Relaxed structures from a DFT study of N at the coincidence interface of Ir(111) with N-terminated WC-type TaN(0001)

They can include metastable forms and reference structures, such as a clean host or a free molecule. Learned potentials proposed many of the starting structures, and made any amorphous part.

A slab (Ir93N53Ta39), relaxed in r2SCAN with the first 42 atoms held:
185
Lattice="10.8748 0 0 -5.4374 9.4178 0 0 0 33.91" pbc="T T F"
Ta 2.518 2.429 13.333
Ta 5.437 3.144 13.303
Ta 8.373 3.817 13.319
Ta 0.431 4.548 13.342
Ta 3.359 5.335 13.327
Ta 6.307 6.026 13.291
Ta -1.634 6.714 13.327
Ta -3.7 8.926 13.334
Ta 4.614 0.254 13.359
Ta 7.546 0.942 13.377
Ta -0.363 1.655 13.379
Ta 1.271 7.481 13.382
Ta 4.24 8.224 13.37
N 5.052 4.891 14.431
N -2.933 5.482 14.431
N 1.413 1.151 14.546
N 4.171 2.059 14.496
N 7.041 2.669 14.458
N -0.926 3.288 14.507
N 2.119 4.188 14.505
N -0.013 6.172 14.508
N 3.01 7.044 14.493
N 6.004 7.678 14.458
N -2.02 8.349 14.47
N 9.274 0.473 14.604
N 0.789 9.212 14.569
Ir 5.238 0.463 16.293
Ir -0.283 5.341 16.341
Ir 3.671 7.456 16.347
Ir 2.227 0.54 16.417
Ir 7.886 0.484 16.431
Ir 10.448 0.524 16.398
Ir 3.841 2.701 16.404
Ir 6.597 2.845 16.402
Ir -1.568 2.986 16.433
Ir 2.414 5.045 16.368
Ir 5.122 5.132 16.416
Ir -3.023 5.276 16.419
Ir 6.372 7.576 16.43
Ir -1.763 7.695 16.357
Ir 1.035 7.58 16.478
Ir 1.052 2.857 16.555
N -2.247 9.175 5.879
N -1.969 8.071 6.256
N 1.25 1.35 6.519
N 4.178 2.077 6.503
N 7.156 2.702 6.53
N -0.777 3.368 6.527
N 2.136 4.187 6.501
N 5.037 4.857 6.496
N -2.94 5.498 6.497
N 0.114 6.269 6.509
N 2.972 7.045 6.507
N 5.894 7.728 6.48
N 0.852 9.163 6.49
N 9.167 0.517 6.55
Ta 2.524 2.459 7.449
Ta 6.325 6.07 7.428
Ta 4.635 0.333 7.538
Ta 7.466 0.983 7.526
Ta 5.491 3.119 7.534
Ta 8.447 3.871 7.506
Ta 0.412 4.585 7.52
Ta 3.393 5.359 7.456
Ta 1.267 7.512 7.46
Ta 4.259 8.266 7.515
Ta -3.792 9.007 7.539
Ta -0.412 1.633 7.564
Ta -1.612 6.662 7.585
N -2.072 8.484 9.017
N 9.249 0.461 9.133
N 1.249 1.165 9.115
N 4.236 1.906 9.098
N 7.124 2.621 9.116
N -0.819 3.367 9.114
N 2.094 4.083 9.079
N 5.039 4.814 9.068
N -2.875 5.543 9.094
N 0.012 6.261 9.109
N 2.96 6.997 9.085
N 5.875 7.74 9.089
N 0.865 9.185 9.103
Ta 3.364 5.304 10.444
Ta 6.3 6.029 10.428
Ta 4.627 0.233 10.458
Ta 7.56 0.948 10.486
Ta -0.392 1.674 10.495
Ta 2.53 2.401 10.45
Ta 5.458 3.129 10.457
Ta 8.388 3.843 10.461
Ta 0.442 4.573 10.471
Ta -1.646 6.761 10.458
Ta 1.28 7.477 10.467
Ta 4.208 8.197 10.476
Ta -3.736 8.925 10.454
N 5.03 4.835 11.831
N -2.902 5.539 11.835
N 9.238 0.461 11.914
N 1.292 1.196 11.873
N 4.2 1.926 11.863
N 7.129 2.623 11.863
N -0.815 3.357 11.876
N 2.106 4.103 11.857
N 0.03 6.27 11.88
N 2.939 6.999 11.876
N 5.891 7.718 11.851
N -2.051 8.451 11.86
N 0.861 9.164 11.905
Ir 2.422 2.053 18.638
Ir 5.156 2.052 18.586
Ir 7.866 2.094 18.606
Ir 1.046 4.442 18.623
Ir 3.783 4.392 18.592
Ir 6.494 4.429 18.582
Ir -1.671 4.474 18.61
Ir 2.399 6.744 18.591
Ir -3.053 6.805 18.591
Ir -0.339 6.806 18.605
Ir 5.098 6.754 18.592
Ir -4.44 9.128 18.623
Ir -1.695 9.149 18.572
Ir 1.053 9.143 18.603
Ir 3.757 9.12 18.612
Ir -0.323 2.086 18.655
Ir 1.046 1.291 20.845
Ir 3.768 1.277 20.811
Ir 6.478 1.28 20.815
Ir 9.192 1.285 20.831
Ir 2.41 3.635 20.813
Ir 5.128 3.635 20.814
Ir 7.839 3.644 20.815
Ir -0.314 3.66 20.834
Ir -1.682 6.007 20.829
Ir 1.046 5.995 20.83
Ir 3.757 5.987 20.813
Ir 6.476 5.995 20.813
Ir 2.394 8.347 20.81
Ir 5.103 8.344 20.826
Ir -3.035 8.35 20.826
Ir -0.317 8.353 20.833
Ir 5.128 0.496 23.044
Ir 7.839 0.495 23.044
Ir 3.765 2.86 23.042
Ir 6.479 2.859 23.043
Ir 2.39 5.216 23.045
Ir 5.119 5.203 23.041
Ir 7.839 5.216 23.045
Ir 3.759 7.559 23.035
Ir 6.481 7.559 23.05
Ir 2.411 0.512 23.057
Ir 10.556 0.496 23.068
Ir 1.051 2.86 23.062
Ir 9.194 2.856 23.054
Ir -0.317 5.207 23.06
Ir -1.684 7.578 23.064
Ir 1.037 7.566 23.068
Ir -0.304 2.073 25.234
Ir 7.814 2.062 25.238
Ir -1.665 4.435 25.235
Ir -3.02 6.791 25.241
Ir 5.101 6.762 25.236
Ir -4.385 9.146 25.234
Ir 3.755 9.128 25.225
Ir 2.42 2.082 25.254
Ir 5.12 2.075 25.272
Ir 3.763 4.425 25.27
Ir 6.446 4.407 25.276
Ir 1.035 4.471 25.287
Ir -0.318 6.784 25.293
Ir 2.346 6.777 25.285
Ir -1.64 9.114 25.291
Ir 1.009 9.092 25.295
Ir 1.071 1.306 27.417
Ir 3.796 1.292 27.379
Ir 6.439 1.278 27.384
Ir 9.204 1.299 27.416
Ir -0.351 3.607 27.393
Ir 7.852 3.606 27.386
Ir 2.422 3.674 27.376
Ir -1.809 5.921 27.382
Ir 3.733 5.96 27.381
Ir 6.454 6.027 27.386
Ir -3.086 8.338 27.396
Ir 5.13 8.348 27.414
Ir 2.514 8.415 27.384
